Relaxed surfaces of MgGeV2O8 (C2/m)

Miller indices refer to the conventional cell with roughly a = 9.9 Å, b = 8.9 Å, c = 6.9 Å, beta = 107.5°. A slab's termination, or an adsorbate's site, needn't be the most stable one. Unless it was free, the lattice is the bulk crystal's, which may come from another functional.

A (110) slab (4 Ge, 4 Mg, 32 O and 8 V atoms), relaxed in r2SCAN with the first 20 atoms held:
48
Lattice="6.5978 0 0 -1.4697 6.6324 0 0 0 26.1302" pbc="T T F"
V 4.088 4.905 11.333
V 1.212 2.286 11.425
O -0.301 1.61 11.731
O 4.066 3.195 11.717
O -1.036 5.489 11.7
O 2.472 1.121 11.8
Ge 4.402 1.424 11.771
Mg 0.914 5.698 11.881
O 2.982 6.194 12.119
O 1.254 3.739 12.41
O 4.309 1.528 13.72
O 1.112 5.705 14.011
Mg 3.18 6.201 14.249
O 3.092 4.146 14.33
O 1.497 2.072 14.413
O -0.734 3.657 14.399
Ge 1.161 3.843 14.359
O 5.13 6.41 14.43
V 4.351 2.981 14.705
V 1.475 0.362 14.797
O 4.565 0.125 7.492
O 1.561 4.276 7.488
O 1.789 0.787 7.579
O -1.045 5.08 7.701
O 3.457 2.733 7.803
Mg 3.584 4.81 7.823
O -0.322 2.289 7.909
Ge 1.537 2.51 8.005
V 0.424 5.695 8.09
V 4.745 1.576 8.271
O 0.684 5.658 9.705
O 1.473 2.704 9.816
O 3.752 5.043 9.75
O 4.489 1.274 9.933
O 1.074 3.993 16.197
O 4.09 2.563 16.314
O 1.811 0.223 16.38
O 3.41 6.241 16.425
V 0.818 3.691 17.859
V 3.67 6.204 18.04
Ge 4.026 2.757 18.126
O 5.885 2.978 18.221
Mg 1.979 0.457 18.307
O 2.106 2.533 18.328
O 0.011 0.187 18.429
O 4.002 0.99 18.642
O 3.774 4.48 18.551
O 0.998 5.141 18.638

A (100) slab (6 Ge, 6 Mg, 48 O and 12 V atoms), relaxed in r2SCAN:
72
Lattice="6.7932 0 0 0 9.0178 0 0 0 30.2575" pbc="T T F"
O 5.055 0 7.306
O 1.814 0 7.444
Ge 3.463 0 8.121
V 6.792 0 8.086
O 6.724 1.334 9.021
O 6.724 7.683 9.021
O 3.582 1.384 9.2
O 3.582 7.634 9.2
O 1.9 3.109 10.427
O 1.9 5.909 10.427
Mg 6.733 2.719 10.548
Mg 6.733 6.299 10.548
V 3.288 2.253 10.675
V 3.288 6.765 10.675
O 4.773 3.188 10.938
O 4.773 5.83 10.938
O 6.731 4.509 11.746
O 0.088 1.324 11.815
O 0.088 7.694 11.815
O 3.091 1.27 12.023
O 3.091 7.748 12.023
Ge 4.951 4.509 12.341
O 3.172 4.509 12.526
V 6.718 0 12.741
V 1.469 4.509 12.897
Ge 3.28 0 13.377
O 5.091 0 13.352
O 1.436 0 13.812
O 1.197 3.173 13.79
O 5.171 3.217 13.751
O 1.197 5.845 13.79
O 5.171 5.801 13.751
O 3.388 1.374 14.73
O 3.388 7.643 14.73
Mg 1.427 1.731 15.129
V 4.824 2.313 15.129
V 4.824 6.705 15.129
Mg 1.427 7.287 15.129
O 6.26 1.374 15.527
O 6.26 7.643 15.527
O 1.419 0 16.446
O 1.657 3.173 16.468
O 4.477 3.217 16.506
O 1.657 5.845 16.468
O 4.477 5.801 16.506
O 4.557 0 16.905
Ge 6.368 0 16.88
V 1.385 4.509 17.361
V 2.93 0 17.517
O 6.476 4.509 17.731
Ge 4.697 4.509 17.916
O 6.557 1.27 18.235
O 6.557 7.748 18.235
O 2.767 1.324 18.442
O 2.767 7.694 18.442
O 2.917 4.509 18.512
O 4.875 3.188 19.32
O 4.875 5.83 19.32
V 6.36 2.253 19.582
V 6.36 6.765 19.582
Mg 2.915 2.719 19.709
Mg 2.915 6.299 19.709
O 0.955 3.109 19.831
O 0.955 5.909 19.831
O 6.066 1.384 21.057
O 6.066 7.634 21.057
O 2.924 1.334 21.236
O 2.924 7.683 21.236
Ge 6.185 0 22.136
V 2.856 0 22.171
O 1.041 0 22.814
O 4.593 0 22.952
